Relaxed crystal structures

InGeTe (R-3m), relaxed in r2SCAN:
{"group": "R-3m", "cell": {"a": 4.212, "c": 37.793}, "sites": [["In", "6c", 0, 0, 0.2465], ["Ge", "6c", 0, 0, 0.1769], ["Te", "6c", 0, 0, 0.3822]]}

InAsO3 (R3m), relaxed in r2SCAN:
{"group": "R3m", "cell": {"a": 5.813, "c": 7.986}, "sites": [["In", "3a", 0, 0, 0], ["As", "3a", 0, 0, 0.3554], ["O", "9b", 0.1885, 0.8115, 0.8898]]}

InAsO3 (Pnma), relaxed in r2SCAN:
{"group": "Pnma", "cell": {"a": 6.138, "b": 7.916, "c": 5.155}, "sites": [["In", "4b", 0, 0, 0.5], ["As", "4c", 0.0129, 0.25, 0.9781], ["O", "4c", 0.0629, 0.25, 0.3217], ["O", "8d", 0.1807, 0.0761, 0.8668]]}

InAsO3 (Pnma), relaxed in HSEsol:
{"group": "Pnma", "cell": {"a": 6.055, "b": 7.814, "c": 5.12}, "sites": [["In", "4b", 0, 0, 0.5], ["As", "4c", 0.0096, 0.25, 0.9785], ["O", "4c", 0.0619, 0.25, 0.321], ["O", "8d", 0.1794, 0.076, 0.8664]]}
